Relaxed crystal structures

V3O6(AsO4) (P-4m2), relaxed in r2SCAN+rVV10:
{"group": "P-4m2", "cell": {"a": 6.43, "c": 4.169}, "sites": [["V", "1a", 0, 0, 0], ["V", "2g", 0, 0.5, 0.1358], ["As", "1b", 0.5, 0.5, 0], ["O", "2g", 0, 0.5, 0.7573], ["O", "4j", 0.2169, 0, 0.7646], ["O", "4k", 0.2869, 0.5, 0.2358]]}

Li2VO3(OH) (P21), relaxed in r2SCAN+rVV10:
{"group": "P2_1", "cell": {"a": 4.405, "b": 4.401, "c": 8.715, "beta": 97.81}, "sites": [["V", "2a", 0.8198, 0.5, 0.2487], ["Li", "2a", 0.3154, 0.0027, 0.2539], ["Li", "2a", 0.7504, 0.0025, 0.0007], ["O", "2a", 0.0109, 0.7257, 0.1333], ["O", "2a", 0.5617, 0.281, 0.1339], ["O", "2a", 0.6143, 0.738, 0.3669], ["O", "2a", 0.0694, 0.28, 0.3549], ["H", "2a", 0.7258, 0.7821, 0.4715]]}

PbVO3(OH) (Pc), relaxed in r2SCAN+rVV10:
{"group": "Pc", "cell": {"a": 4.951, "b": 6.976, "c": 5.693, "beta": 94.37}, "sites": [["Pb", "2a", 0, 0.1977, 0.25], ["V", "2a", 0.505, 0.1967, 0.7383], ["O", "2a", 0.2494, 0.0627, 0.6033], ["O", "2a", 0.7577, 0.0654, 0.8826], ["O", "2a", 0.3627, 0.3476, 0.9508], ["O", "2a", 0.6325, 0.3382, 0.5395], ["H", "2a", 0.4622, 0.471, 0.9848]]}

LiVO3·H2O (P1), relaxed in r2SCAN+rVV10:
{"group": "P1", "cell": {"a": 4.879, "b": 4.944, "c": 7.582, "alpha": 104.55, "beta": 93.52, "gamma": 118.73}, "sites": [["V", "1a", 0.6586, 0.3173, 0.958], ["V", "1a", 0.3505, 0.7049, 0.0532], ["Li", "1a", 0.0789, 0.1415, 0.2411], ["Li", "1a", 0.9312, 0.8812, 0.7706], ["O", "1a", 0.4169, 0.0879, 0.1496], ["O", "1a", 0.059, 0.466, 0.1529], ["O", "1a", 0.6882, 0.7201, 0.1532], ["O", "1a", 0.5917, 0.9341, 0.862], ["O", "1a", 0.9514, 0.556, 0.8588], ["O", "1a", 0.3213, 0.3008, 0.8554], ["O", "1a", 0.1531, 0.348, 0.5047], ["O", "1a", 0.7952, 0.6503, 0.5077], ["H", "1a", 0.1853, 0.3245, 0.627], ["H", "1a", 0.0314, 0.4601, 0.5148], ["H", "1a", 0.8099, 0.7016, 0.3914], ["H", "1a", 0.5631, 0.5339, 0.5006]]}

VO2F·H2O (P21), relaxed in r2SCAN+rVV10:
{"group": "P2_1", "cell": {"a": 5.244, "b": 4.834, "c": 5.603, "beta": 112.5}, "sites": [["V", "2a", 0.789, 0.25, 0.0405], ["O", "2a", 1.0629, 0.9863, 0.0928], ["F", "2a", 0.5709, -0.088, 0.085], ["O", "2a", 0.8777, 0.3521, 0.331], ["O", "2a", 0.6167, 0.0896, 0.6245], ["H", "2a", 0.7754, 0.0686, 0.576], ["H", "2a", 0.5113, -0.081, 0.5634]]}

HgV2O6 (P-1), relaxed in r2SCAN+rVV10:
{"group": "P-1", "cell": {"a": 3.576, "b": 4.522, "c": 7.421, "alpha": 103.76, "beta": 86.17, "gamma": 86.32}, "sites": [["Hg", "1h", 0.5, 0.5, 0.5], ["V", "2i", 0.2189, 0.9504, 0.1588], ["O", "2i", 0.2001, 0.1544, 0.3893], ["O", "2i", 0.2337, 0.6021, 0.1709], ["O", "2i", 0.7294, 0.0369, 0.1082]]}

Hg3V2O6 (P-1), relaxed in r2SCAN+rVV10:
{"group": "P-1", "cell": {"a": 3.563, "b": 4.672, "c": 10.122, "alpha": 78.26, "beta": 91.19, "gamma": 89.25}, "sites": [["Hg", "1g", 0, 0.5, 0.5], ["Hg", "2i", 0.6442, 0.2048, 0.344], ["V", "2i", 0.2551, 0.8332, 0.1157], ["O", "2i", 0.2778, 0.8817, 0.2788], ["O", "2i", 0.2592, 0.4836, 0.1284], ["O", "2i", 0.7544, 0.9515, 0.0775]]}

HgVO3 (P1), relaxed in r2SCAN+rVV10:
{"group": "P1", "cell": {"a": 3.573, "b": 4.406, "c": 9.15, "alpha": 87.13, "beta": 77.43, "gamma": 89.22}, "sites": [["Hg", "1a", 0.3597, 0.3157, 0.42], ["Hg", "1a", 0.6432, 0.6871, 0.5704], ["V", "1a", 0.1518, 0.8799, 0.1461], ["V", "1a", 0.8129, 0.8913, 0.8743], ["O", "1a", 0.0665, 0.9814, 0.3319], ["O", "1a", 0.8992, 0.0078, 0.6853], ["O", "1a", 0.1463, 0.5156, 0.1607], ["O", "1a", 0.8173, 0.5293, 0.8735], ["O", "1a", 0.6812, 0.9713, 0.0999], ["O", "1a", 0.281, -0.0234, 0.9227]]}

HgV2O6 (Pbca), relaxed in r2SCAN+rVV10:
{"group": "Pbca", "cell": {"a": 4.876, "b": 14.406, "c": 5.911}, "sites": [["Hg", "4a", 0, 0, 0], ["V", "8c", 0.0309, 0.1705, 0.4403], ["O", "8c", 0.0685, 0.5965, 0.8739], ["O", "8c", 0.1679, 0.6088, 0.3236], ["O", "8c", 0.2194, 0.2472, 0.1005]]}

Hg2NbVO6 (P1), relaxed in optB88-vdW:
{"group": "P1", "cell": {"a": 3.774, "b": 4.159, "c": 9.575, "alpha": 88.49, "beta": 77.63, "gamma": 89.43}, "sites": [["Hg", "1a", 0.36, 0.314, 0.418], ["Hg", "1a", 0.6458, 0.6841, 0.5747], ["V", "1a", 0.141, 0.8881, 0.1412], ["Nb", "1a", 0.8075, 0.1012, 0.8769], ["O", "1a", 0.0786, 0.9674, 0.3233], ["O", "1a", 0.8873, 0.0392, 0.6765], ["O", "1a", 0.1504, 0.4993, 0.1418], ["O", "1a", 0.8146, 0.5318, 0.8708], ["O", "1a", 0.6818, 0.9814, 0.1046], ["O", "1a", 0.2779, 0.0146, 0.9304]]}

Ag2VO3(OH) (P21), relaxed in optB88-vdW:
{"group": "P2_1", "cell": {"a": 4.985, "b": 4.919, "c": 8.917, "beta": 90.66}, "sites": [["V", "2a", 0.8336, 0.5, 0.2713], ["Ag", "2a", 0.3028, -0.0321, 0.262], ["Ag", "2a", 0.6873, -0.0892, -0.0082], ["O", "2a", 0.9986, 0.7035, 0.1411], ["O", "2a", 0.6257, 0.2816, 0.1748], ["O", "2a", 0.6304, 0.7134, 0.3924], ["O", "2a", 0.0622, 0.3284, 0.3715], ["H", "2a", 0.7294, 0.796, 0.4796]]}

LiAgVO3(OH) (P21), relaxed in optB88-vdW:
{"group": "P2_1", "cell": {"a": 4.928, "b": 4.919, "c": 8.45, "beta": 99.74}, "sites": [["V", "2a", 0.8248, 0.5, 0.2351], ["Ag", "2a", 0.3247, 0.9958, 0.2495], ["Li", "2a", 0.7496, 1.0033, 0.0004], ["O", "2a", 0.9835, 0.7043, 0.1116], ["O", "2a", 0.5826, 0.3051, 0.115], ["O", "2a", 0.6567, 0.7068, 0.3671], ["O", "2a", 0.0599, 0.3038, 0.3479], ["H", "2a", 0.766, 0.7646, 0.4737]]}

PbVO3(OH) (P-1), relaxed in r2SCAN+rVV10:
{"group": "P-1", "cell": {"a": 4.962, "b": 7.263, "c": 5.688, "alpha": 106.77, "beta": 94.59, "gamma": 77.52}, "sites": [["Pb", "2i", 0.9533, 0.1998, 0.3116], ["V", "2i", 0.4351, 0.2068, 0.8261], ["O", "2i", 0.2323, 0.0626, 0.6406], ["O", "2i", 0.7416, 0.0772, 0.9117], ["O", "2i", 0.5, 0.3632, 0.6537], ["O", "2i", 0.2769, 0.343, 0.0843], ["H", "2i", 0.583, 0.4781, 0.7449]]}
